Relaxed structures: Fm-3m SrSe(100) on R-3m Sb2Te3(0001)

5 cells of SrSe(100) on 6 of Sb2Te3(0001), with [011] along [1-210]; the film is strained by +0.7% and −3.1% in the plane and +0.6% along its normal. The learned potential PET-MAD placed the film on the substrate, for up to three pairs of terminations. DFT then relaxed up to 6 Å on each side of the interface, with the rest of the substrate held and the rest of the film rigid, and the same atoms of each slab alone.

The interface (36 Sb, 30 Se, 30 Sr and 54 Te atoms), relaxed in r2SCAN+rVV10:
150
Lattice="4.2821 0 0 0 22.2503 0 0 0 60.48" pbc="T T F"
Te 0.005 0 6.653
Te 2.146 3.709 6.653
Te 0.005 7.417 6.653
Te 2.146 11.125 6.653
Te 0.005 14.834 6.653
Te 2.146 18.542 6.653
Sb 2.145 1.239 8.344
Sb 0.004 4.948 8.344
Sb 2.145 8.656 8.344
Sb 0.004 12.364 8.344
Sb 2.145 16.073 8.344
Sb 0.004 19.781 8.344
Te 0.002 2.474 10.316
Te 2.143 6.183 10.316
Te 0.002 9.891 10.316
Te 2.143 13.6 10.316
Te 0.002 17.308 10.316
Te 2.143 21.016 10.316
Sb 0 0 12.284
Sb 2.141 3.708 12.284
Sb 0 7.417 12.284
Sb 2.141 11.125 12.284
Sb 0 14.834 12.284
Sb 2.141 18.542 12.284
Te 2.141 1.236 13.985
Te 0 4.944 13.985
Te 2.141 8.653 13.985
Te 0 12.361 13.985
Te 2.141 16.07 13.985
Te 0 19.778 13.985
Te 0 2.472 17.014
Te 2.141 6.181 17.014
Te 0 9.889 17.014
Te 2.141 13.597 17.014
Te 0 17.306 17.014
Te 2.141 21.014 17.014
Sb 0 0 18.715
Sb 2.141 3.708 18.715
Sb 0 7.417 18.715
Sb 2.141 11.125 18.715
Sb 0 14.834 18.715
Sb 2.141 18.542 18.715
Te 2.141 1.236 20.689
Te 0 4.944 20.689
Te 2.141 8.653 20.689
Te 0 12.361 20.689
Te 2.141 16.07 20.689
Te 0 19.778 20.689
Sb 0 2.472 22.663
Sb 2.141 6.181 22.663
Sb 0 9.889 22.663
Sb 2.141 13.597 22.663
Sb 0 17.306 22.663
Sb 2.141 21.014 22.663
Te 0 0 24.364
Te 2.141 3.708 24.364
Te 0 7.417 24.364
Te 2.141 11.125 24.364
Te 0 14.834 24.364
Te 2.141 18.542 24.364
Te 2.141 1.236 27.393
Te 0 4.944 27.393
Te 2.141 8.653 27.393
Te 0 12.361 27.393
Te 2.141 16.07 27.393
Te 0 19.778 27.393
Sb 0 2.472 29.094
Sb 2.141 6.181 29.094
Sb 0 9.889 29.094
Sb 2.141 13.597 29.094
Sb 0 17.306 29.094
Sb 2.141 21.014 29.094
Te 4.263 0.009 31.019
Te 2.162 18.544 31.034
Te 2.157 3.715 31.062
Te 4.277 7.411 31.121
Te 2.151 11.123 31.139
Te 4.267 14.836 31.1
Sb 2.183 1.198 33.023
Sb 4.246 19.784 33.006
Sb 4.225 4.901 33.052
Sb 2.203 8.629 33.088
Sb 4.229 12.377 33.078
Sb 2.184 16.095 33.063
Te 2.179 21.006 34.733
Te 4.249 2.401 34.755
Te 2.163 6.135 34.78
Te 0.002 9.908 34.777
Te 2.151 13.67 34.784
Te 4.261 17.373 34.759
Sr 3.33 0.919 38.148
Se 1.215 3.15 38.138
Se 1.178 7.598 38.14
Se 1.184 12.024 38.139
Se 1.211 16.468 38.144
Sr 3.337 5.377 38.157
Sr 3.319 9.812 38.184
Sr 3.34 14.245 38.166
Sr 3.328 18.695 38.16
Se 1.159 20.932 38.162
Se 3.333 0.912 41.257
Sr 1.193 3.138 41.254
Se 3.334 5.361 41.264
Sr 1.191 7.585 41.256
Se 3.332 9.809 41.279
Sr 1.192 12.033 41.257
Se 3.334 14.257 41.268
Sr 1.193 16.48 41.257
Se 3.333 18.707 41.262
Sr 1.191 20.935 41.263
Sr 3.333 0.909 44.393
Se 1.192 3.134 44.393
Sr 3.333 5.359 44.393
Se 1.192 7.584 44.393
Sr 3.333 9.809 44.393
Se 1.192 12.034 44.393
Sr 3.333 14.259 44.393
Se 1.192 16.484 44.393
Sr 3.333 18.709 44.393
Se 1.192 20.934 44.393
Se 3.333 0.909 47.537
Sr 1.192 3.134 47.537
Se 3.333 5.359 47.537
Sr 1.192 7.584 47.537
Se 3.333 9.809 47.537
Sr 1.192 12.034 47.537
Se 3.333 14.259 47.537
Sr 1.192 16.484 47.537
Se 3.333 18.709 47.537
Sr 1.192 20.934 47.537
Sr 3.337 0.914 50.682
Se 1.194 3.139 50.657
Sr 3.337 5.364 50.682
Se 1.194 7.589 50.657
Sr 3.337 9.814 50.682
Se 1.194 12.039 50.657
Sr 3.337 14.264 50.682
Se 1.194 16.489 50.657
Sr 3.337 18.714 50.682
Se 1.194 20.939 50.657
Sr 1.196 3.138 53.731
Sr 1.196 7.588 53.731
Sr 1.196 12.038 53.731
Sr 1.196 16.488 53.731
Sr 1.196 20.938 53.731
Se 3.336 0.913 53.814
Se 3.336 5.363 53.814
Se 3.336 9.813 53.814
Se 3.336 14.264 53.814
Se 3.336 18.714 53.814

The strained slab of Fm-3m SrSe(100) alone (30 Se and 30 Sr atoms), relaxed in r2SCAN+rVV10:
60
Lattice="4.2821 0 0 0 22.2503 0 0 0 28.8" pbc="T T F"
Sr 3.343 0.91 6.633
Se 1.201 3.136 6.553
Sr 3.343 5.36 6.634
Se 1.201 7.586 6.553
Sr 3.343 9.812 6.635
Se 1.2 12.038 6.554
Sr 3.341 14.262 6.635
Se 1.201 16.486 6.553
Sr 3.341 18.711 6.634
Se 1.202 20.936 6.553
Se 3.338 0.911 9.708
Sr 1.198 3.135 9.681
Se 3.339 5.361 9.708
Sr 1.2 7.585 9.681
Se 3.339 9.81 9.71
Sr 1.199 12.035 9.681
Se 3.339 14.262 9.709
Sr 1.201 16.486 9.681
Se 3.34 18.711 9.708
Sr 1.2 20.935 9.681
Sr 3.338 0.907 12.826
Se 1.197 3.132 12.826
Sr 3.338 5.357 12.826
Se 1.197 7.582 12.826
Sr 3.338 9.807 12.826
Se 1.197 12.033 12.826
Sr 3.338 14.258 12.826
Se 1.197 16.483 12.826
Sr 3.338 18.708 12.826
Se 1.197 20.933 12.826
Se 3.338 0.907 15.971
Sr 1.197 3.132 15.971
Se 3.338 5.357 15.971
Sr 1.197 7.582 15.971
Se 3.338 9.807 15.971
Sr 1.197 12.033 15.971
Se 3.338 14.258 15.971
Sr 1.197 16.483 15.971
Se 3.338 18.708 15.971
Sr 1.197 20.933 15.971
Sr 3.342 0.912 19.116
Se 1.199 3.137 19.09
Sr 3.342 5.362 19.116
Se 1.199 7.587 19.09
Sr 3.342 9.812 19.116
Se 1.199 12.037 19.09
Sr 3.342 14.262 19.116
Se 1.199 16.487 19.09
Sr 3.342 18.712 19.116
Se 1.199 20.937 19.09
Se 3.341 0.911 22.248
Sr 1.2 3.136 22.165
Se 3.341 5.362 22.248
Sr 1.2 7.586 22.165
Se 3.341 9.812 22.248
Sr 1.2 12.036 22.165
Se 3.341 14.262 22.248
Sr 1.2 16.486 22.165
Se 3.341 18.712 22.248
Sr 1.2 20.936 22.165
